Relaxed point defects in TiSi11N16 (Pm)

Each is one defect in a periodic cell, named by the atoms that it adds and removes. Nearby atoms may have rearranged, and its site needn't be the most stable one. Unless it was free, the lattice is the bulk crystal's, which may come from another functional.

One N vacancy (N47Si33Ti3, charge -3), loosely relaxed in r2SCAN:
83
Lattice="-3.8467 5.8737 6.5985 3.8535 -5.8737 6.6025 7.7003 5.8737 0.004" pbc="T T T"
Si 2.324 1.371 1.439
Si 5.423 4.401 1.58
N 6.302 2.936 1.98
N 1.009 -1.516 2.103
N 6.202 5.861 2.13
N 3.921 1.452 2.233
N 3.806 4.346 2.222
Si 0.424 0.256 2.407
Si 0.214 2.816 2.648
Si 7.907 2.965 2.656
Si 3.647 -1.513 3.938
Si 3.643 1.494 3.921
Si 3.632 4.366 3.942
Si 3.628 7.367 3.932
N 0.327 0.167 4.181
N 0.174 5.923 4.34
N 2.759 -2.946 4.402
N -0.032 3.03 4.439
N 7.694 2.96 4.405
N 3.001 -0.014 4.529
N 2.791 2.933 4.462
N 2.905 5.868 4.461
N 5.205 -1.637 4.623
N 5.212 1.567 4.63
N 5.212 4.273 4.568
N 5.187 7.471 4.598
Ti 6.222 5.873 4.776
Ti 6.069 -0.036 5.068
Si -1.622 2.948 5.088
Si 6.094 2.935 5.087
Si 1.499 0.036 5.396
Si 1.363 2.952 5.444
Si 1.466 5.88 5.442
Si 9.155 0.001 5.465
Si 9.081 2.946 5.455
N 9.144 -1.467 6.423
N 1.421 -1.436 6.371
N 1.447 1.478 6.4
N 9.142 1.469 6.416
N 1.465 4.42 6.41
N 1.488 7.342 6.403
N -1.382 2.92 6.813
N 6.296 2.927 6.818
N 6.285 5.866 6.809
N 6.204 -3.035 6.894
N 6.278 -0.038 6.943
N -1.278 5.842 6.874
Si 6.29 4.421 7.733
Si 6.293 7.319 7.731
Si 6.236 -1.557 7.83
Si 6.289 1.466 7.793
Si -1.392 4.381 7.786
Si 1.577 -1.449 8.122
Si 1.588 1.481 8.133
Si 1.608 4.407 8.142
Si 1.628 7.344 8.14
Si 9.305 1.479 8.178
N 2.386 -2.893 8.568
N 2.419 0.021 8.612
N 2.446 2.94 8.586
N 2.467 5.863 8.617
N 4.794 -1.447 8.739
N 4.836 1.502 8.744
N 4.863 7.343 8.744
N -0.019 1.473 8.793
N 7.674 1.49 8.818
N 0.017 4.368 8.824
N 4.861 4.389 8.754
N 7.666 4.425 8.793
Si 4.065 0.005 9.239
Si 4.038 2.943 9.3
Si 4.097 5.875 9.256
Si -0.23 1.481 10.511
Si 7.454 4.378 10.509
N 3.822 2.934 11.042
N 6.584 2.937 10.983
N 4 5.874 10.965
N 6.715 5.871 11.042
N 1.294 -1.583 11.216
N 1.328 1.544 11.197
Ti 2.269 -0.033 11.661
Si 2.22 2.873 11.762
Si 5.233 2.934 12.065

One N vacancy (N47Si33Ti3, charge +1), loosely relaxed in r2SCAN:
83
Lattice="-3.8467 5.8737 6.5985 3.8535 -5.8737 6.6025 7.7003 5.8737 0.004" pbc="T T T"
Si 2.449 1.495 1.188
Si 5.447 4.403 1.529
N 6.296 2.935 1.962
N 6.28 5.874 2.019
N 0.998 -1.462 2.115
N 0.999 1.464 2.119
N 3.844 1.452 2.189
N 3.849 4.383 2.204
Si 0.212 0 2.645
Si 0.188 2.94 2.658
Si 7.89 2.933 2.663
Si 3.608 -1.499 3.916
Si 3.611 1.491 3.921
Si 3.617 4.377 3.914
Si 3.613 7.381 3.909
N 0.148 0.002 4.348
N 2.76 -2.945 4.386
N 2.89 -0.004 4.446
N -0.02 2.935 4.39
N 2.747 2.936 4.379
N 7.686 2.948 4.393
N 0.121 5.866 4.365
N 2.888 5.879 4.44
N 5.186 -1.611 4.565
N 5.188 1.586 4.577
N 5.18 4.303 4.609
N 5.181 7.476 4.596
Ti 6.069 -0.009 5.015
Ti 6.079 5.883 5.034
Si -1.608 2.944 5.083
Si 6.089 2.943 5.084
Si 1.463 -0.003 5.446
Si 9.148 0.003 5.448
Si 1.372 2.932 5.436
Si 9.076 2.935 5.445
Si 1.48 5.874 5.433
N 1.442 -1.47 6.393
N 9.132 -1.464 6.398
N 1.443 1.469 6.392
N 9.138 1.468 6.399
N 1.415 4.414 6.388
N 1.405 7.332 6.39
N 6.298 -2.932 6.811
N -1.376 2.935 6.811
N 6.305 2.937 6.815
N 6.286 -0.001 6.891
N 6.321 5.877 6.91
Si 6.31 -1.472 7.786
Si 6.303 1.48 7.777
Si -1.395 4.384 7.786
Si 6.325 4.39 7.791
Si 6.335 7.351 7.802
Si 1.615 -1.469 8.126
Si 1.623 1.471 8.124
Si 9.297 1.474 8.134
Si 1.62 4.404 8.125
Si 1.615 7.342 8.124
N 2.448 -2.937 8.575
N 2.459 0.001 8.587
N 2.456 2.941 8.571
N 2.455 5.875 8.6
N 4.875 7.363 8.745
N 4.869 -1.485 8.76
N 0.032 1.494 8.828
N 4.868 1.48 8.764
N 7.696 1.482 8.803
N 0 4.427 8.785
N 4.876 4.391 8.754
N 7.723 4.391 8.829
Si 4.079 -0.001 9.238
Si 4.1 5.875 9.237
Si 4.055 2.939 9.27
Si -0.227 1.477 10.538
Si 7.473 4.398 10.541
N 3.987 5.876 10.948
N 3.835 2.925 11
N 6.618 2.948 11.008
N 6.718 5.874 11.045
N 1.344 -1.508 11.298
N 1.342 1.505 11.296
Si 2.245 2.925 11.68
Ti 2.302 0.002 11.8
Si 5.227 2.944 12.043

One N vacancy (N47Si33Ti3, charge -1), loosely relaxed in r2SCAN:
83
Lattice="-3.8467 5.8737 6.5985 3.8535 -5.8737 6.6025 7.7003 5.8737 0.004" pbc="T T T"
Si 2.454 1.507 1.018
Si 5.455 4.409 1.531
N 6.301 2.941 1.972
N 6.296 5.88 2.006
N 1.019 -1.479 2.089
N 1.021 1.485 2.098
N 3.838 1.49 2.146
N 3.855 4.425 2.208
Si 0.26 0.003 2.604
Si 0.209 2.932 2.665
Si 7.912 2.944 2.656
Si 3.59 -1.504 3.842
Si 3.601 1.499 3.856
Si 3.618 4.384 3.914
Si 3.612 7.38 3.906
N 0.164 -0.006 4.324
N 2.745 -2.943 4.358
N 2.887 0 4.405
N -0.021 2.918 4.396
N 2.749 2.938 4.367
N 7.681 2.947 4.397
N 0.103 5.876 4.427
N 2.885 5.88 4.436
N 5.166 -1.592 4.522
N 5.174 1.588 4.561
N 5.183 4.307 4.61
N 5.187 7.448 4.565
N -2.523 4.332 4.734
Ti 6.036 -0.012 5.022
Ti 6.102 5.884 5.032
Si -1.625 2.937 5.099
Si 6.081 2.938 5.081
Si 1.479 -0.003 5.427
Si 9.153 0.002 5.443
Si 1.375 2.93 5.431
Si 9.084 2.939 5.434
Ti -1.527 5.875 5.439
Si 1.482 5.875 5.44
N 1.452 -1.467 6.39
N 9.144 -1.463 6.399
N 1.463 1.461 6.389
N 9.144 1.472 6.393
N 1.466 4.404 6.386
N 1.457 7.339 6.393
N 6.286 -2.794 6.812
N -1.373 2.798 6.804
N 6.283 2.935 6.821
N 6.25 0.039 6.904
N 6.314 5.834 6.919
Si -1.393 4.371 7.608
Si 6.293 -1.422 7.807
Si 6.283 1.494 7.794
Si 6.318 4.373 7.811
Si 6.331 7.304 7.818
Si 1.619 -1.467 8.134
Si 1.619 1.462 8.133
Si 9.307 1.479 8.132
Si 1.605 4.398 8.128
Si 1.608 7.348 8.13
N 2.46 -2.934 8.568
N 2.466 -0.002 8.589
N 2.454 2.933 8.574
N 2.449 5.872 8.608
N -0.013 4.4 8.732
N 4.868 -1.458 8.807
N 0.033 1.458 8.839
N 4.862 1.482 8.802
N 7.696 1.49 8.796
N 4.865 4.382 8.772
N 7.725 4.376 8.836
N 4.868 7.341 8.764
Si 4.057 0.004 9.313
Si 4.037 2.936 9.301
Si 4.085 5.868 9.256
Si -0.192 1.474 10.563
Si 7.514 4.391 10.57
N 3.816 2.941 11.022
N 6.606 2.943 10.994
N 3.971 5.874 10.967
N 6.719 5.868 11.045
N 1.314 1.534 11.35
Si 2.205 2.934 11.706
Si 5.224 2.942 12.043

One N vacancy (N47Si33Ti3, charge -2, atomic moments summing to 0.7 μB), loosely relaxed in r2SCAN:
83
Lattice="-3.8467 5.8737 6.5985 3.8535 -5.8737 6.6025 7.7003 5.8737 0.004" pbc="T T T"
Si 2.455 1.475 0.994
Si 5.457 4.409 1.534
N 6.301 2.943 1.98
N 6.299 5.881 2.01
N 1.025 -1.484 2.108
N 1.028 1.487 2.114
N 3.842 1.495 2.148
N 3.858 4.43 2.213
Si 0.268 0.003 2.606
Si 0.215 2.93 2.67
Si 7.915 2.948 2.66
Si 3.595 -1.503 3.841
Si 3.601 1.499 3.851
Si 3.61 4.39 3.921
Si 3.607 7.372 3.915
N 0.164 -0.012 4.327
N 2.739 -2.941 4.353
N 2.886 0 4.405
N -0.019 2.91 4.4
N 2.747 2.937 4.365
N 7.677 2.939 4.403
N 0.095 5.882 4.415
N 2.877 5.879 4.448
N 5.167 -1.572 4.531
N 5.169 1.585 4.568
N 5.176 4.3 4.613
N 5.186 7.435 4.565
N -2.52 4.298 4.696
Ti 6.052 -0.008 5.028
Ti 6.1 5.879 5.031
Si -1.627 2.934 5.098
Si 6.075 2.934 5.082
Si 1.479 -0.003 5.424
Si 9.168 0 5.439
Si 1.376 2.933 5.432
Si 9.086 2.938 5.432
Si 1.431 5.877 5.441
Ti -1.584 5.876 5.502
N 1.451 -1.469 6.388
N 9.154 -1.46 6.401
N 1.463 1.46 6.388
N 9.148 1.471 6.393
N 1.494 4.396 6.386
N 1.491 7.351 6.393
N 6.294 -2.791 6.814
N -1.376 2.797 6.802
N 6.283 2.932 6.821
N 6.256 0.04 6.914
N 6.302 5.832 6.921
Si -1.391 4.403 7.585
Si 6.292 -1.426 7.811
Si 6.282 1.493 7.801
Si 6.313 4.373 7.809
Si 6.326 7.308 7.812
Si 1.619 -1.467 8.134
Si 1.616 1.46 8.134
Si 9.309 1.479 8.135
Si 1.601 4.396 8.124
Si 1.606 7.351 8.126
N 2.464 -2.934 8.565
N 2.467 -0.003 8.577
N 2.453 2.931 8.575
N 2.447 5.872 8.613
N -0.011 4.393 8.736
N 4.865 -1.459 8.802
N 0.027 1.454 8.829
N 4.856 1.484 8.796
N 7.699 1.49 8.8
N 4.86 4.381 8.768
N 7.72 4.375 8.825
N 4.865 7.341 8.764
Si 4.053 0.003 9.328
Si 4.035 2.934 9.304
Si 4.084 5.869 9.255
Si -0.179 1.481 10.557
Si 7.525 4.384 10.563
N 6.6 2.942 10.979
N 3.819 2.959 11.024
N 3.987 5.877 10.965
N 6.732 5.869 11.04
N 1.318 1.573 11.315
Si 2.204 2.943 11.709
Si 5.229 2.941 12.042

One Ti vacancy (N48Si33Ti2, charge -4), loosely relaxed in r2SCAN:
83
Lattice="-3.8467 5.8737 6.5985 3.8535 -5.8737 6.6025 7.7003 5.8737 0.004" pbc="T T T"
Si 2.443 1.474 1.199
Si 5.451 4.413 1.566
N 6.323 5.872 1.925
N 6.308 2.929 1.951
N 0.999 -1.495 2.125
N 0.994 1.49 2.121
N 3.852 1.486 2.218
N 3.835 4.398 2.19
Si 0.203 -0.005 2.723
Si 0.191 2.926 2.684
Si 7.896 2.942 2.69
Si 3.62 -1.479 3.936
Si 3.7 7.335 3.946
Si 3.635 1.516 3.953
Si 3.7 4.405 3.951
N 0.191 0.01 4.335
N 0.141 5.88 4.35
N 2.76 -2.931 4.405
N 2.744 2.945 4.376
N 7.69 2.925 4.411
N -0.014 2.968 4.404
N 2.847 5.871 4.407
N 2.951 0.009 4.509
N 5.216 4.334 4.506
N 5.207 7.428 4.522
N 5.202 -1.587 4.596
N 5.214 1.616 4.614
N -2.516 4.273 4.648
Ti 6.075 0.036 5.021
Si -1.633 2.798 5.078
Si 6.072 3.09 5.075
Si 1.387 0.008 5.412
Si 1.376 2.926 5.432
Si 1.477 5.867 5.423
Si 9.169 -0.001 5.455
Si 9.063 2.952 5.453
N 1.473 -1.467 6.407
N 9.133 -1.476 6.402
N 1.48 1.481 6.411
N 9.14 1.471 6.4
N 1.451 4.409 6.4
N 1.436 7.33 6.398
N 6.301 -2.937 6.824
N -1.376 2.919 6.821
N 6.302 2.958 6.821
N 6.264 0.009 6.898
N -1.392 5.868 6.914
N 6.325 5.873 6.938
Si 6.316 4.464 7.74
Si 6.31 7.284 7.737
Si 6.305 -1.47 7.787
Si 6.309 1.51 7.769
Si -1.409 4.363 7.774
Si 1.602 -1.481 8.132
Si 1.598 1.474 8.133
Si 1.6 4.406 8.136
Si 1.606 7.35 8.136
Si 9.304 1.46 8.164
N 2.465 -2.937 8.559
N 2.441 0 8.63
N 2.446 2.946 8.59
N 2.449 5.877 8.624
N 4.848 -1.479 8.736
N 4.849 1.488 8.735
N 0.016 1.518 8.821
N 7.689 1.467 8.791
N -0.002 4.403 8.812
N 4.864 4.376 8.77
N 7.72 4.356 8.826
N 4.869 7.369 8.773
Si 4.088 0.003 9.246
Si 4.117 5.876 9.238
Si 4.049 2.941 9.28
Si -0.23 1.497 10.513
Si 7.484 4.342 10.526
N 3.83 2.917 11.015
N 6.586 2.923 10.98
N 4.009 5.861 10.954
N 6.752 5.865 11.056
N 1.33 1.567 11.23
Ti 2.226 -0.036 11.644
Si 2.237 2.928 11.695
Si 5.24 2.932 12.044

One Ti vacancy (N48Si33Ti2, charge -3, atomic moments summing to 0.7 μB), loosely relaxed in r2SCAN:
83
Lattice="-3.8467 5.8737 6.5985 3.8535 -5.8737 6.6025 7.7003 5.8737 0.004" pbc="T T T"
Si 2.442 1.474 1.191
Si 5.447 4.407 1.559
N 6.314 5.87 1.927
N 6.305 2.93 1.957
N 0.998 -1.49 2.135
N 0.997 1.485 2.134
N 3.846 1.483 2.216
N 3.836 4.396 2.197
Si 0.189 -0.004 2.681
Si 0.191 2.929 2.688
Si 7.894 2.937 2.685
Si 3.609 -1.482 3.932
Si 3.624 1.521 3.945
Si 3.701 4.41 3.953
Si 3.706 7.336 3.951
N 0.202 0.004 4.328
N 2.756 -2.934 4.402
N 7.692 2.923 4.409
N -0.006 2.959 4.409
N 2.752 2.955 4.385
N 0.148 5.881 4.352
N 2.866 5.872 4.423
N 2.903 0.013 4.487
N 5.235 4.333 4.511
N 5.231 7.419 4.519
N 5.188 -1.575 4.602
N 5.199 1.612 4.614
N -2.51 4.27 4.635
Ti 6.082 0.035 5.021
Si -1.624 2.81 5.077
Si 6.08 3.067 5.083
Si 1.383 2.938 5.439
Si 1.481 5.872 5.429
Si 1.394 0.007 5.457
Si 9.171 -0.004 5.456
Si 9.066 2.943 5.456
N 1.468 -1.472 6.413
N 9.134 -1.478 6.401
N 1.472 1.485 6.416
N 9.141 1.468 6.403
N 1.45 4.414 6.405
N 1.436 7.332 6.401
N 6.294 -2.937 6.822
N -1.381 2.924 6.818
N 6.306 2.952 6.821
N 6.272 0.008 6.898
N -1.401 5.868 6.906
N 6.336 5.87 6.911
Si 6.316 4.45 7.74
Si 6.308 7.296 7.733
Si 6.306 -1.472 7.787
Si 6.309 1.505 7.774
Si -1.409 4.369 7.772
Si 1.604 -1.481 8.142
Si 1.599 1.478 8.143
Si 1.598 4.406 8.141
Si 1.603 7.35 8.138
Si 9.3 1.464 8.164
N 2.464 -2.937 8.561
N 2.442 0.002 8.632
N 2.447 2.946 8.592
N 2.443 5.877 8.631
N 4.852 -1.483 8.74
N 4.849 1.487 8.737
N 0.007 1.507 8.813
N 7.688 1.469 8.8
N -0.006 4.403 8.812
N 4.866 4.385 8.757
N 7.714 4.367 8.821
N 4.868 7.362 8.758
Si 4.091 0.001 9.247
Si 4.109 5.876 9.238
Si 4.053 2.943 9.277
Si -0.232 1.495 10.512
Si 7.485 4.343 10.527
N 3.83 2.926 11.01
N 6.598 2.918 10.985
N 4.012 5.863 10.952
N 6.753 5.863 11.055
N 1.332 1.573 11.218
Ti 2.229 -0.032 11.631
Si 2.234 2.935 11.691
Si 5.241 2.93 12.042

One Si vacancy (N48Si32Ti3, charge -4), loosely relaxed in r2SCAN:
83
Lattice="-3.8467 5.8737 6.5985 3.8535 -5.8737 6.6025 7.7003 5.8737 0.004" pbc="T T T"
Si 2.421 1.491 1.224
Si 5.43 4.426 1.603
N 6.308 2.939 1.988
N 3.886 1.458 2.197
N 1.156 1.666 2.217
N 3.776 4.321 2.209
N 6.044 5.872 2.204
N 1.17 -1.646 2.256
Si 0.215 2.905 2.664
Si 7.948 2.962 2.677
Si 3.589 -1.498 3.888
Si 3.602 1.487 3.899
Si 3.624 4.357 3.926
Si 3.615 7.39 3.921
N 2.78 -2.953 4.436
N 2.771 2.931 4.438
N 7.695 2.884 4.433
N -0.019 2.997 4.411
N 0.156 5.906 4.359
N 2.894 5.875 4.438
Ti 6.222 5.885 4.414
N 0.228 0.014 4.478
N 2.959 -0.008 4.514
N 5.194 4.247 4.539
N 5.186 -1.594 4.572
N 5.192 1.567 4.587
N 5.169 7.512 4.558
Ti 6.063 -0.009 5.028
Si -1.615 2.935 5.081
Si 6.091 2.943 5.07
Si 1.369 2.927 5.447
Si 1.479 5.879 5.441
Si 1.506 -0.003 5.482
Si 9.16 0 5.478
Si 9.085 2.934 5.469
N 1.512 -1.486 6.435
N 9.153 -1.463 6.43
N 1.511 1.485 6.433
N 9.149 1.459 6.432
N 1.472 4.415 6.397
N 1.476 7.342 6.401
N 6.341 -2.924 6.776
N -1.363 2.919 6.784
N 6.268 2.945 6.803
N 6.24 5.87 6.792
N 6.273 0.008 6.907
N -1.393 5.867 6.912
Si 6.291 4.461 7.698
Si 6.272 7.297 7.699
Si 6.26 -1.5 7.784
Si 6.277 1.504 7.775
Si -1.435 4.36 7.821
Si 1.612 4.411 8.135
Si 1.633 7.356 8.15
Si 1.604 -1.488 8.163
Si 9.282 1.439 8.2
Si 1.586 1.482 8.156
N 2.426 -2.945 8.615
N 2.448 2.947 8.598
N 2.465 5.867 8.616
N 4.806 -1.43 8.721
N 2.416 0.011 8.651
N 4.828 1.495 8.735
N -0.025 1.484 8.79
N 7.632 1.554 8.809
N 0.033 4.394 8.79
N 4.871 4.379 8.752
N 7.68 4.414 8.792
N 4.864 7.31 8.752
Si 4.065 0.016 9.249
Si 4.105 5.864 9.248
Si 4.05 2.948 9.276
Si -0.24 1.495 10.501
Si 7.457 4.387 10.504
N 3.842 2.932 11.005
N 6.584 2.957 10.997
N 4.003 5.838 10.968
N 6.727 5.879 11.052
N 1.318 -1.559 11.205
N 1.341 1.57 11.178
Ti 2.237 -0.002 11.67
Si 2.238 2.932 11.675
Si 5.227 2.949 12.07

One Si vacancy (N48Si32Ti3, charge -3, atomic moments summing to 0.7 μB), loosely relaxed in r2SCAN:
83
Lattice="-3.8467 5.8737 6.5985 3.8535 -5.8737 6.6025 7.7003 5.8737 0.004" pbc="T T T"
Si 2.407 1.486 1.234
Si 5.426 4.41 1.605
N 6.303 2.933 1.999
N 3.875 1.459 2.198
N 1.128 1.638 2.235
N 3.775 4.324 2.205
N 1.136 -1.621 2.263
N 6.027 5.871 2.253
Si 0.213 2.909 2.675
Si 7.943 2.952 2.676
Si 3.609 -1.506 3.895
Si 3.612 1.495 3.899
Si 3.605 4.361 3.92
Si 3.598 7.389 3.917
Ti 6.179 5.878 4.345
N 2.782 -2.952 4.431
N 2.77 2.931 4.44
N 7.699 2.89 4.432
N -0.026 2.974 4.422
N 0.144 5.903 4.365
N 2.882 5.876 4.436
N 0.277 -0.002 4.47
N 2.973 -0.007 4.51
N 5.19 4.264 4.536
N 5.196 -1.591 4.577
N 5.195 1.575 4.587
N 5.167 7.488 4.558
Ti 6.077 -0.004 5.023
Si -1.625 2.933 5.085
Si 6.094 2.945 5.067
Si 1.467 5.88 5.445
Si 1.574 -0.007 5.515
Si 9.168 -0.001 5.476
Si 1.368 2.933 5.451
Si 9.093 2.925 5.47
N 1.517 -1.491 6.437
N 9.161 -1.459 6.44
N 1.508 1.483 6.433
N 9.16 1.454 6.441
N 1.465 4.415 6.401
N 1.471 7.343 6.404
N 6.303 5.876 6.737
N 6.322 -2.932 6.787
N -1.382 2.93 6.792
N 6.274 2.947 6.796
N 6.273 0.007 6.903
N -1.405 5.868 6.919
Si 6.305 4.461 7.682
Si 6.285 7.302 7.689
Si 6.254 -1.499 7.781
Si 6.273 1.504 7.77
Si -1.445 4.372 7.833
Si 1.609 4.411 8.139
Si 1.606 -1.484 8.171
Si 1.591 1.484 8.162
Si 9.278 1.453 8.204
Si 1.625 7.352 8.151
N 2.426 -2.942 8.624
N 2.419 0.012 8.649
N 2.45 2.949 8.597
N 2.458 5.868 8.624
N 4.808 -1.435 8.733
N 4.83 1.496 8.737
N 4.877 4.391 8.728
N 4.868 7.306 8.729
N -0.025 1.482 8.783
N 7.631 1.553 8.806
N 0.024 4.393 8.794
N 7.678 4.418 8.785
Si 4.106 5.865 9.242
Si 4.065 0.017 9.255
Si 4.056 2.955 9.272
Si -0.238 1.493 10.498
Si 7.455 4.387 10.499
N 3.847 2.943 11.005
N 6.585 2.956 10.998
N 4.015 5.846 10.962
N 6.732 5.878 11.049
N 1.316 -1.569 11.197
N 1.344 1.572 11.172
Ti 2.225 -0.004 11.673
Si 2.243 2.93 11.679
Si 5.229 2.951 12.074

One interstitial N atom (N49Si33Ti3, charge +1), loosely relaxed in r2SCAN:
85
Lattice="-3.8467 5.8737 6.5985 3.8535 -5.8737 6.6025 7.7003 5.8737 0.004" pbc="T T T"
Si 2.499 1.764 1.271
Si 5.477 4.418 1.546
N 6.31 2.944 1.986
N 6.33 5.888 2.025
N 1.031 -1.489 2.127
N 1.033 1.518 2.124
N 3.869 1.508 2.232
N 3.869 4.432 2.217
Si 0.275 0.014 2.64
Si 7.896 2.926 2.692
Si 0.192 2.976 2.682
Si 3.636 4.393 3.928
Si 3.628 7.381 3.922
Si 3.617 -1.478 3.951
Si 3.624 1.511 3.957
N 0.19 0.016 4.344
N 0.263 5.888 4.3
N 2.729 -2.908 4.385
N -0.013 2.96 4.416
N 2.757 2.956 4.399
N 7.697 2.952 4.419
N 2.899 0.019 4.463
N 2.938 5.882 4.477
N 5.181 -1.553 4.613
N 5.193 1.603 4.607
N 5.207 4.297 4.586
N 5.201 7.445 4.586
Ti 6.088 0.023 5.036
Ti 6.106 5.873 5.009
Si -1.625 2.934 5.092
Si 6.103 2.952 5.092
Si 1.52 5.881 5.448
Si 1.481 0.016 5.466
Si 9.168 0.009 5.47
Si 1.383 2.944 5.461
Si 9.082 2.956 5.475
N 9.155 -1.461 6.416
N 1.473 -1.441 6.428
N 1.467 1.474 6.429
N 9.162 1.482 6.416
N 1.437 4.422 6.415
N 1.429 7.337 6.416
N -1.213 5.267 6.547
N -1.205 6.504 6.557
N 6.331 -2.771 6.83
N -1.398 2.785 6.823
N 6.319 2.958 6.812
N 6.316 0.08 6.904
N 6.281 5.821 6.89
Si 6.337 -1.362 7.79
Si 6.333 1.536 7.784
Si 6.296 4.377 7.791
Si 6.289 7.251 7.795
Si -1.36 4.128 7.867
Si 1.631 7.355 8.149
Si 1.591 -1.468 8.169
Si 1.589 1.49 8.17
Si 9.326 1.484 8.152
Si 1.624 4.41 8.153
N 2.458 -2.918 8.594
N 2.442 2.946 8.6
N 2.442 5.879 8.646
N 4.876 -1.455 8.725
N 4.869 1.517 8.717
N 2.419 0.015 8.77
N -0.019 1.468 8.813
N 7.72 1.503 8.816
N 0.012 4.394 8.823
N 4.857 4.387 8.768
N 7.687 4.395 8.817
N 4.858 7.338 8.775
Si 4.153 0.03 9.21
Si 4.044 2.943 9.292
Si 4.09 5.863 9.272
Si -0.268 1.512 10.526
Si 7.433 4.373 10.528
N 3.819 2.926 11.021
N 6.582 2.924 10.997
N 4.004 5.871 10.976
N 6.724 5.881 11.051
N 1.292 -1.612 11.199
N 1.282 1.632 11.214
Ti 2.29 0.013 11.264
Si 2.223 2.959 11.704
Si 5.216 2.943 12.059

One interstitial N atom (N49Si33Ti3, charge +3), loosely relaxed in r2SCAN:
85
Lattice="-3.8467 5.8737 6.5985 3.8535 -5.8737 6.6025 7.7003 5.8737 0.004" pbc="T T T"
Si 2.456 1.448 1.195
Si 5.597 4.4 1.45
N 6.311 2.941 1.993
N 6.346 5.869 2.02
N 3.824 4.559 2.119
N 1.03 -1.49 2.154
N 1.024 1.483 2.17
N 3.855 1.586 2.219
Si 0.288 -0.012 2.67
Si 0.17 2.904 2.707
Si 7.925 2.935 2.673
Si 3.6 -1.486 3.926
Si 3.597 1.505 3.934
Si 3.605 4.394 3.995
Si 3.616 7.345 3.99
N 2.757 -2.937 4.355
N 0.163 -0.006 4.369
N 2.877 0.012 4.427
N -0.013 2.94 4.423
N 7.691 2.913 4.4
N 2.74 2.964 4.363
N 0.139 5.88 4.364
N 2.865 5.872 4.428
N 5.198 4.294 4.528
N 5.197 7.45 4.556
N 5.168 -1.56 4.684
Ti 6.158 0.002 4.737
N 5.161 1.568 4.676
Si 6.097 2.947 5.044
Ti 6.108 5.874 5.014
Si -1.612 2.939 5.088
Si 9.258 -0.009 5.417
Si 9.104 2.944 5.423
Si 1.483 0.007 5.459
Si 1.377 2.948 5.467
Si 1.439 5.872 5.465
N 1.468 -1.474 6.385
N 1.483 1.478 6.398
N 9.21 1.466 6.353
N 1.481 4.424 6.424
N 1.485 7.334 6.413
N 6.282 -2.986 6.804
N -1.383 2.942 6.805
N 6.271 2.979 6.781
N -1.385 5.866 6.907
N 6.307 5.883 6.883
N 6.545 -0.004 7.095
Si 6.124 -1.608 7.741
Si 6.124 1.605 7.734
Si -1.379 4.384 7.78
Si 6.309 4.422 7.765
Si 6.324 7.366 7.759
N 7.736 -0.007 8.005
Si 9.442 1.459 8.044
Si 1.611 -1.487 8.113
Si 1.603 1.475 8.134
Si 1.597 4.403 8.165
Si 1.612 7.365 8.155
N 2.449 -2.953 8.577
N 2.417 -0.011 8.625
N 2.426 2.946 8.609
N 4.792 -1.491 8.738
N 7.675 1.305 8.72
N 4.782 1.488 8.721
N 4.858 4.389 8.715
N 4.871 7.364 8.712
N 0.004 1.475 8.78
N 7.704 4.287 8.776
N 0.008 4.415 8.819
N 2.411 5.887 8.792
Si 4.15 5.885 9.214
Si 4.028 -0.002 9.27
Si 4.01 2.969 9.28
Si -0.218 1.5 10.483
Si 7.491 4.358 10.49
N 6.597 2.905 10.917
N 4.105 5.864 10.927
N 3.842 2.948 11.01
N 6.793 5.86 11.003
N 1.336 -1.595 11.192
N 1.344 1.583 11.173
Ti 2.208 -0.005 11.638
Si 2.241 2.92 11.665
Si 5.253 2.914 12.026
N 5.382 4.384 12.953

One interstitial N atom (N49Si33Ti3, charge -1), loosely relaxed in r2SCAN:
85
Lattice="-3.8467 5.8737 6.5985 3.8535 -5.8737 6.6025 7.7003 5.8737 0.004" pbc="T T T"
Si 2.518 1.472 1.106
Si 5.457 4.417 1.567
N 6.288 2.956 2.04
N 6.308 5.887 2.046
N 1.048 1.5 2.151
N 3.865 1.499 2.213
N 3.847 4.421 2.218
N 8.696 4.352 2.221
Si 0.268 0.017 2.648
Si 0.214 2.941 2.672
Si 7.874 2.919 2.724
Si 3.62 -1.483 3.928
Si 3.611 1.517 3.909
Si 3.579 4.416 3.938
Si 3.585 7.359 3.94
N 2.748 -2.926 4.392
N 0.159 0.006 4.359
N 2.892 0.013 4.448
N -0.019 2.932 4.411
N 2.74 2.947 4.38
N 7.672 2.921 4.447
N 2.839 5.885 4.474
N 5.192 -1.562 4.6
N 5.168 1.592 4.626
N 5.164 4.303 4.614
N 5.171 7.445 4.605
Ti 6.088 0.016 5.028
Ti 6.08 5.877 5.021
Si -1.628 2.938 5.08
Si 6.068 2.949 5.105
Si 1.473 0.009 5.45
Si 1.38 2.948 5.448
Si 9.191 0.011 5.459
Si 9.083 2.941 5.466
Si 1.308 5.92 5.521
N 1.46 -1.46 6.399
N 9.186 -1.441 6.424
N 1.453 1.474 6.399
N 9.163 1.474 6.417
N 1.463 4.387 6.411
N 1.684 7.432 6.406
N -0.439 6.4 6.465
N 6.283 -2.878 6.822
N -1.417 2.883 6.821
N 6.314 2.95 6.825
N 6.311 0.023 6.9
N 6.28 5.858 6.903
N -1.712 5.714 6.968
Si 6.313 -1.461 7.78
Si 6.324 1.497 7.781
Si -1.437 4.275 7.84
Si 6.308 4.391 7.791
Si 6.293 7.319 7.789
Si 1.614 -1.468 8.136
Si 1.601 1.482 8.134
Si 1.6 4.4 8.138
Si 1.627 7.369 8.139
Si 9.314 1.481 8.16
N 2.46 -2.93 8.581
N 2.442 0.011 8.596
N 2.447 2.938 8.599
N 2.435 5.872 8.649
N 4.857 -1.482 8.702
N 4.857 1.502 8.7
N -0.006 1.483 8.803
N 7.707 1.489 8.819
N -0.012 4.386 8.806
N 4.861 4.388 8.755
N 7.712 4.411 8.797
N 4.854 7.348 8.771
Si 4.105 0.003 9.169
Si 4.052 2.933 9.289
Si 4.085 5.862 9.258
Si -0.225 1.51 10.52
Si 7.504 4.39 10.515
N 4.045 -0.018 10.831
N 6.607 2.971 10.94
N 3.866 2.94 11.028
N 4.02 5.87 10.969
N 6.758 5.886 11.047
N 1.358 -1.588 11.181
N 1.339 1.625 11.182
Ti 2.291 0.056 11.562
Si 2.261 2.953 11.704
Si 5.293 2.971 12.056
